Relaxed surfaces of HfMn7Si8Co16 (Fm-3m)

Miller indices refer to the conventional cell with roughly a = 11.3 Å. A slab's termination, or an adsorbate's site, needn't be the most stable one. Unless it was free, the lattice is the bulk crystal's, which may come from another functional.

A (110) slab (48 Co, 3 Hf, 21 Mn and 24 Si atoms, net moment 118.3 μB), relaxed in r2SCAN with the first 32 atoms held:
96
Lattice="7.9629 0 0 0 11.2613 0 0 0 24.9941" pbc="T T F"
Co 3.981 1.409 11.519
Mn 1.991 2.815 11.522
Mn 5.972 2.815 11.522
Co 0 4.221 11.525
Co 3.981 4.194 11.481
Si 1.955 5.631 11.487
Si 6.008 5.631 11.487
Co 0 7.04 11.525
Co 3.981 7.067 11.481
Mn 1.991 8.446 11.522
Mn 5.972 8.446 11.522
Co 3.981 9.852 11.519
Si 2.026 0 11.557
Si 5.937 0 11.557
Co 0 1.436 11.562
Co 0 9.825 11.562
Mn 0 0 13.513
Mn 3.981 0 13.513
Co 1.988 1.409 13.513
Co 5.975 1.409 13.513
Si 0 2.815 13.513
Si 3.981 2.765 13.513
Co 1.95 4.194 13.513
Co 6.013 4.194 13.513
Mn 0 5.631 13.513
Hf 3.981 5.631 13.513
Co 1.95 7.067 13.513
Co 6.013 7.067 13.513
Si 0 8.446 13.513
Si 3.981 8.496 13.513
Co 1.988 9.852 13.513
Co 5.975 9.852 13.513
Co 0 1.36 7.451
Mn 2.002 2.83 7.487
Mn 5.961 2.83 7.487
Mn 2.002 8.431 7.487
Mn 5.961 8.431 7.487
Co 0 9.901 7.451
Si 2.052 0 7.591
Si 5.911 0 7.591
Co 3.981 1.344 7.564
Co 0 4.304 7.554
Co 3.981 4.312 7.556
Co 3.981 6.949 7.556
Co 0 6.957 7.554
Co 3.981 9.917 7.564
Si 1.985 5.631 7.66
Si 5.978 5.631 7.66
Hf 0 0 9.511
Co 2.033 1.45 9.538
Co 5.93 1.45 9.538
Si 3.981 2.838 9.468
Si 0 2.865 9.483
Co 1.995 4.213 9.548
Co 5.968 4.213 9.548
Mn 3.981 5.631 9.543
Co 1.995 7.049 9.548
Co 5.968 7.049 9.548
Si 0 8.396 9.483
Si 3.981 8.423 9.468
Co 2.033 9.811 9.538
Co 5.93 9.811 9.538
Mn 3.981 0 9.554
Mn 0 5.631 9.555
Si 1.991 0 15.526
Si 5.972 0 15.526
Co 0 1.375 15.519
Co 3.981 1.391 15.49
Mn 1.983 2.814 15.466
Mn 5.98 2.814 15.466
Co 0 4.23 15.485
Co 3.981 4.201 15.539
Co 0 7.031 15.485
Co 3.981 7.06 15.539
Mn 1.983 8.447 15.466
Mn 5.98 8.447 15.466
Co 0 9.886 15.519
Co 3.981 9.87 15.49
Si 1.962 5.631 15.588
Si 6 5.631 15.588
Co 1.988 1.487 17.41
Co 5.975 1.487 17.41
Si 0 2.833 17.416
Si 3.981 2.789 17.403
Si 0 8.428 17.416
Si 3.981 8.472 17.403
Co 1.988 9.774 17.41
Co 5.975 9.774 17.41
Co 1.991 4.131 17.462
Co 5.972 4.131 17.462
Co 1.991 7.13 17.462
Co 5.972 7.13 17.462
Mn 3.981 0 17.579
Mn 0 5.631 17.556
Mn 3.981 5.631 17.571
Hf 0 0 17.794

A (111) slab (32 Co, 2 Hf, 14 Mn and 16 Si atoms, net moment 81.3 μB), relaxed in r2SCAN with the first 24 atoms held:
64
Lattice="7.9629 0 0 -3.9815 6.8961 0 0 0 27.1938" pbc="T T F"
Si 0 2.34 11.538
Si -1.955 5.726 11.538
Si 1.955 5.726 11.538
Si 3.981 2.299 11.567
Co 2.031 1.173 12.363
Co 5.932 1.173 12.363
Co 0 4.597 12.383
Co 3.981 4.551 12.363
Hf 0 0 13.192
Mn 3.981 0 13.192
Mn -1.991 3.448 13.192
Mn 1.991 3.448 13.192
Co 0 2.345 14.021
Co 3.981 2.299 14.002
Co -1.95 5.723 14.021
Co 1.95 5.723 14.021
Si 2.026 1.17 14.846
Si 5.937 1.17 14.846
Si 0 4.597 14.818
Si 3.981 4.557 14.846
Co -1.988 3.45 15.629
Co 1.988 3.45 15.629
Co 0 6.893 15.629
Co 0 0 15.68
Co 1.996 1.152 7.611
Co 5.967 1.152 7.611
Co 0 4.597 7.619
Co 3.981 4.591 7.611
Si 0 0 8.345
Si 3.981 0.001 8.397
Si 1.992 3.447 8.397
Si 5.971 3.447 8.397
Co 0 2.295 9.01
Co 3.981 2.299 9.024
Co -1.994 5.748 9.01
Co 1.994 5.748 9.01
Mn 1.994 1.151 9.954
Mn 5.969 1.151 9.954
Mn 0 4.597 9.961
Mn 3.981 4.594 9.954
Co 0 0 10.705
Co 3.981 0.003 10.769
Co 1.993 3.447 10.769
Co 5.97 3.447 10.769
Mn 0 2.298 16.412
Mn -1.992 5.747 16.412
Mn 1.992 5.747 16.412
Mn 3.981 2.299 16.474
Co 1.994 1.151 17.282
Co 5.969 1.151 17.282
Co 0 4.597 17.267
Co 3.981 4.594 17.282
Si 0 0 18.05
Si -1.979 3.455 18.04
Si 1.979 3.455 18.04
Si 0 6.883 18.04
Co 0 2.352 18.755
Co -1.945 5.72 18.755
Co 1.945 5.72 18.755
Co 3.981 2.299 18.908
Mn 1.73 0.999 19.767
Mn 6.233 0.999 19.767
Hf 0 4.597 19.83
Mn 3.981 4.899 19.767

A (100) slab (32 Co, 2 Hf, 14 Mn and 16 Si atoms, net moment 87 μB), relaxed in r2SCAN with the first 32 atoms held:
64
Lattice="7.9629 0 0 0 7.9629 0 0 0 24.8518" pbc="T T F"
Si 3.981 0 10.315
Mn 1.991 1.991 10.315
Mn 5.972 1.991 10.315
Si 0 3.981 10.315
Si 3.981 3.981 10.265
Mn 1.991 5.972 10.315
Mn 5.972 5.972 10.315
Si 0 0 10.365
Co 1.993 0 11.721
Co 5.97 0 11.721
Co 0 1.993 11.721
Co 3.981 1.95 11.694
Co 1.95 3.981 11.694
Co 6.013 3.981 11.694
Co 0 5.97 11.721
Co 3.981 6.013 11.694
Mn 0 0 13.131
Mn 3.981 0 13.131
Si 1.955 1.955 13.131
Si 6.008 1.955 13.131
Mn 0 3.981 13.131
Hf 3.981 3.981 13.131
Si 1.955 6.008 13.131
Si 6.008 6.008 13.131
Co 1.993 0 14.54
Co 5.97 0 14.54
Co 0 1.993 14.54
Co 0 5.97 14.54
Co 3.981 1.95 14.567
Co 1.95 3.981 14.567
Co 6.013 3.981 14.567
Co 3.981 6.013 14.567
Hf 0 0 7.222
Mn 3.981 0 7.388
Mn 0 3.981 7.388
Mn 3.981 3.981 7.387
Si 1.997 1.997 7.646
Si 5.966 1.997 7.646
Si 1.997 5.966 7.646
Si 5.966 5.966 7.646
Co 1.966 0 8.906
Co 5.997 0 8.906
Co 0 1.966 8.906
Co 3.981 1.984 8.886
Co 1.984 3.981 8.886
Co 5.979 3.981 8.886
Co 0 5.997 8.906
Co 3.981 5.979 8.886
Si 0 0 15.906
Mn 1.984 1.984 15.947
Mn 5.979 1.984 15.947
Mn 1.984 5.979 15.947
Mn 5.979 5.979 15.947
Si 3.981 0 15.956
Si 0 3.981 15.956
Si 3.981 3.981 15.976
Co 1.98 0 17.455
Co 5.983 0 17.455
Co 0 1.98 17.455
Co 3.981 1.989 17.46
Co 1.989 3.981 17.46
Co 5.974 3.981 17.46
Co 0 5.983 17.455
Co 3.981 5.974 17.46
